Relaxed structures from a DFT study of Ru on Rh's site at the 1/2⟨110⟩ edge dislocation in Rh (Fm-3m)

They can include metastable forms and reference structures, such as a clean host or a free molecule. Learned potentials proposed many of the starting structures, and made any amorphous part.

The defect in the perfect supercell (Rh287Ru), relaxed in PBEsol with the first 48 atoms held:
288
Lattice="21.3903 0 0 10.6951 19.6482 0 0 0 9.2623" pbc="T T T"
Rh 5.348 6.549 0
Rh 8.021 6.549 0
Rh 10.695 6.549 0
Rh 13.369 6.549 0
Rh 9.358 2.183 0.772
Rh 17.38 8.733 0.772
Rh 20.053 8.733 0.772
Rh 22.727 8.733 0.772
Rh 20.053 15.282 0.772
Rh 8.021 4.366 1.544
Rh 10.695 4.366 1.544
Rh 18.717 10.916 1.544
Rh 21.39 10.916 1.544
Rh 9.358 0 2.316
Rh 6.685 6.549 2.316
Rh 9.358 6.549 2.316
Rh 12.032 6.549 2.316
Rh 20.053 13.099 2.316
Rh 16.043 8.733 3.087
Rh 18.717 8.733 3.087
Rh 21.39 8.733 3.087
Rh 24.064 8.733 3.087
Rh 9.358 4.366 3.859
Rh 20.053 10.916 3.859
Rh 5.348 6.549 4.631
Rh 8.021 6.549 4.631
Rh 10.695 6.549 4.631
Rh 13.369 6.549 4.631
Rh 9.358 2.183 5.403
Rh 17.38 8.733 5.403
Rh 20.053 8.733 5.403
Rh 22.727 8.733 5.403
Rh 20.053 15.282 5.403
Rh 8.021 4.366 6.175
Rh 10.695 4.366 6.175
Rh 18.717 10.916 6.175
Rh 21.39 10.916 6.175
Rh 9.358 0 6.947
Rh 6.685 6.549 6.947
Rh 9.358 6.549 6.947
Rh 12.032 6.549 6.947
Rh 20.053 13.099 6.947
Rh 16.043 8.733 7.719
Rh 18.717 8.733 7.719
Rh 21.39 8.733 7.719
Rh 24.064 8.733 7.719
Rh 9.358 4.366 8.49
Rh 20.053 10.916 8.49
Rh 2.672 -0.001 -0.001
Rh 5.347 0 0
Rh 8.021 0 0
Rh 10.695 0 0
Rh 13.369 0 0
Rh 16.045 -0.001 -0.001
Rh 18.717 6.549 0
Rh 21.39 6.55 0
Rh 24.064 6.55 0
Rh 16.043 6.55 0
Rh 8.022 13.101 0
Rh 10.694 13.101 0
Rh 13.368 13.099 -0.001
Rh 16.043 13.099 0
Rh 18.716 13.099 0
Rh 21.39 13.099 0
Rh 24.064 13.099 0
Rh 26.739 13.099 -0.001
Rh 1.339 2.188 0.773
Rh 4.01 2.183 0.772
Rh 6.684 2.183 0.772
Rh 12.032 2.183 0.772
Rh 14.706 2.183 0.772
Rh 17.377 2.188 0.773
Rh 20.053 2.181 0.771
Rh 6.684 8.732 0.772
Rh 9.358 8.732 0.772
Rh 12.032 8.732 0.772
Rh 14.706 8.732 0.772
Rh 25.401 8.732 0.772
Rh 9.358 15.293 0.764
Rh 12.034 15.28 0.773
Rh 14.705 15.282 0.771
Rh 17.379 15.282 0.772
Rh 22.727 15.282 0.771
Rh 25.401 15.283 0.771
Rh 28.073 15.28 0.774
Rh 2.674 4.368 1.544
Rh 5.348 4.366 1.544
Rh 13.368 4.366 1.544
Rh 16.042 4.368 1.544
Rh 18.717 4.366 1.543
Rh 21.39 4.366 1.543
Rh 8.021 10.916 1.544
Rh 10.695 10.916 1.544
Rh 13.369 10.916 1.544
Rh 16.043 10.916 1.543
Rh 24.064 10.916 1.544
Rh 26.738 10.916 1.544
Rh 10.688 17.466 1.532
Rh 13.368 17.465 1.541
Rh 16.043 17.465 1.544
Rh 18.716 17.465 1.544
Rh 21.39 17.465 1.544
Rh 24.064 17.465 1.544
Rh 26.739 17.465 1.541
Rh 29.418 17.465 1.532
Rh 1.335 -0.001 2.314
Rh 4.009 -0.001 2.315
Rh 6.684 0 2.316
Rh 12.032 0 2.316
Rh 14.707 -0.001 2.315
Rh 17.381 -0.001 2.314
Rh 20.053 0.001 2.319
Rh 4.01 6.548 2.315
Rh 14.706 6.548 2.315
Rh 20.053 6.549 2.316
Rh 17.38 6.55 2.316
Rh 22.727 6.55 2.316
Rh 9.358 13.095 2.319
Rh 12.031 13.1 2.316
Rh 14.706 13.099 2.315
Rh 17.379 13.099 2.316
Rh 22.727 13.099 2.316
Rh 25.401 13.099 2.315
Rh 28.076 13.099 2.315
Rh 2.673 2.183 3.087
Rh 5.347 2.183 3.088
Rh 8.021 2.183 3.087
Rh 10.695 2.183 3.087
Rh 13.369 2.183 3.087
Rh 16.043 2.183 3.087
Rh 18.716 2.182 3.086
Rh 21.39 2.183 3.086
Rh 5.348 8.732 3.087
Rh 8.021 8.732 3.087
Rh 10.695 8.732 3.087
Rh 13.369 8.732 3.087
Rh 10.695 15.284 3.087
Rh 13.368 15.283 3.088
Rh 16.042 15.282 3.088
Rh 18.716 15.282 3.087
Rh 21.39 15.282 3.087
Rh 24.064 15.282 3.087
Rh 26.739 15.283 3.087
Rh 29.412 15.284 3.087
Rh 4.011 4.366 3.86
Rh 6.684 4.366 3.86
Rh 12.032 4.366 3.86
Rh 14.706 4.366 3.86
Rh 17.38 4.366 3.859
Rh 20.053 4.368 3.858
Rh 22.727 4.366 3.859
Rh 6.685 10.916 3.86
Rh 9.358 10.914 3.861
Rh 12.032 10.916 3.86
Rh 14.706 10.916 3.859
Rh 17.38 10.916 3.859
Rh 22.727 10.916 3.859
Rh 25.401 10.916 3.859
Rh 12.037 17.465 3.859
Rh 14.705 17.465 3.86
Rh 17.38 17.465 3.86
Rh 20.053 17.465 3.859
Rh 22.727 17.465 3.859
Rh 25.401 17.465 3.859
Rh 28.069 17.465 3.859
Rh 30.749 17.465 3.859
Rh 2.673 -0.001 4.631
Rh 5.347 0 4.631
Rh 8.021 0 4.631
Rh 10.695 0 4.631
Rh 13.369 0 4.631
Rh 16.044 -0.001 4.631
Rh 16.043 6.55 4.631
Rh 18.716 6.55 4.631
Rh 24.064 6.55 4.631
Rh 21.39 6.55 4.631
Rh 8.021 13.1 4.632
Rh 10.695 13.1 4.632
Rh 13.369 13.099 4.631
Rh 16.042 13.099 4.631
Rh 18.716 13.099 4.631
Rh 21.39 13.099 4.631
Rh 24.064 13.099 4.631
Rh 26.738 13.099 4.631
Rh 10.695 19.646 4.632
Rh 29.412 19.646 4.632
Rh 1.336 2.183 5.403
Rh 4.01 2.183 5.403
Rh 6.684 2.183 5.403
Rh 12.032 2.183 5.403
Rh 14.706 2.183 5.403
Rh 17.381 2.182 5.403
Rh 20.053 2.187 5.399
Rh 6.685 8.732 5.403
Rh 9.358 8.733 5.402
Rh 12.032 8.732 5.403
Rh 14.705 8.733 5.403
Rh 25.401 8.733 5.403
Rh 9.358 15.28 5.399
Rh 12.03 15.283 5.404
Rh 14.705 15.283 5.404
Rh 17.379 15.282 5.403
Rh 22.727 15.282 5.403
Rh 25.402 15.283 5.403
Rh 28.076 15.283 5.404
Rh 2.674 4.367 6.175
Rh 5.347 4.366 6.175
Rh 13.369 4.366 6.175
Rh 16.043 4.366 6.175
Rh 18.717 4.366 6.174
Rh 21.39 4.366 6.175
Rh 8.021 10.916 6.176
Rh 10.695 10.916 6.176
Rh 13.37 10.914 6.174
Rh 16.043 10.916 6.175
Rh 24.064 10.916 6.175
Rh 26.737 10.914 6.174
Rh 10.689 17.465 6.186
Rh 13.368 17.465 6.178
Rh 16.043 17.465 6.175
Rh 18.717 17.465 6.175
Rh 21.39 17.465 6.175
Rh 24.064 17.465 6.175
Rh 26.739 17.465 6.177
Rh 29.419 17.465 6.186
Rh 1.339 0.002 6.945
Rh 4.01 -0.001 6.948
Rh 6.684 0 6.947
Rh 12.032 0 6.947
Rh 14.706 0 6.947
Rh 17.378 0.001 6.945
Rh 4.011 6.55 6.947
Rh 14.706 6.55 6.947
Rh 17.38 6.55 6.947
Rh 20.053 6.55 6.947
Rh 22.727 6.55 6.947
Rh 9.358 13.101 6.947
Rh 12.034 13.094 6.946
Rh 14.705 13.099 6.947
Rh 17.38 13.099 6.947
Rh 22.727 13.099 6.947
Rh 25.401 13.099 6.947
Rh 28.072 13.094 6.946
Rh 30.749 19.637 6.953
Rh 2.673 2.183 7.719
Rh 5.347 2.183 7.719
Rh 8.021 2.183 7.719
Rh 10.695 2.183 7.719
Rh 13.369 2.183 7.719
Rh 16.044 2.183 7.719
Rh 18.717 2.181 7.718
Rh 21.39 2.181 7.718
Rh 5.348 8.732 7.719
Rh 8.022 8.732 7.718
Rh 10.695 8.732 7.719
Rh 13.369 8.732 7.719
Rh 10.688 15.293 7.722
Rh 13.366 15.282 7.719
Rh 16.042 15.282 7.719
Rh 18.716 15.282 7.718
Rh 21.39 15.282 7.719
Rh 24.064 15.282 7.718
Rh 26.74 15.282 7.719
Rh 29.419 15.293 7.722
Rh 4.01 4.366 8.491
Rh 6.684 4.366 8.491
Rh 12.032 4.366 8.49
Rh 14.706 4.366 8.49
Rh 17.38 4.366 8.49
Rh 20.053 4.365 8.49
Rh 22.727 4.366 8.49
Rh 6.685 10.916 8.491
Rh 9.358 10.917 8.491
Rh 12.032 10.915 8.491
Rh 14.705 10.916 8.49
Rh 17.38 10.916 8.491
Rh 22.727 10.916 8.49
Rh 25.401 10.916 8.49
Rh 12.018 17.465 8.49
Rh 14.709 17.465 8.49
Rh 17.381 17.465 8.491
Rh 20.053 17.465 8.491
Rh 22.726 17.465 8.49
Rh 25.397 17.465 8.49
Rh 28.088 17.465 8.49
Ru 30.749 17.465 8.49
Rh 10.688 19.638 9.258
Rh 29.418 19.637 9.259
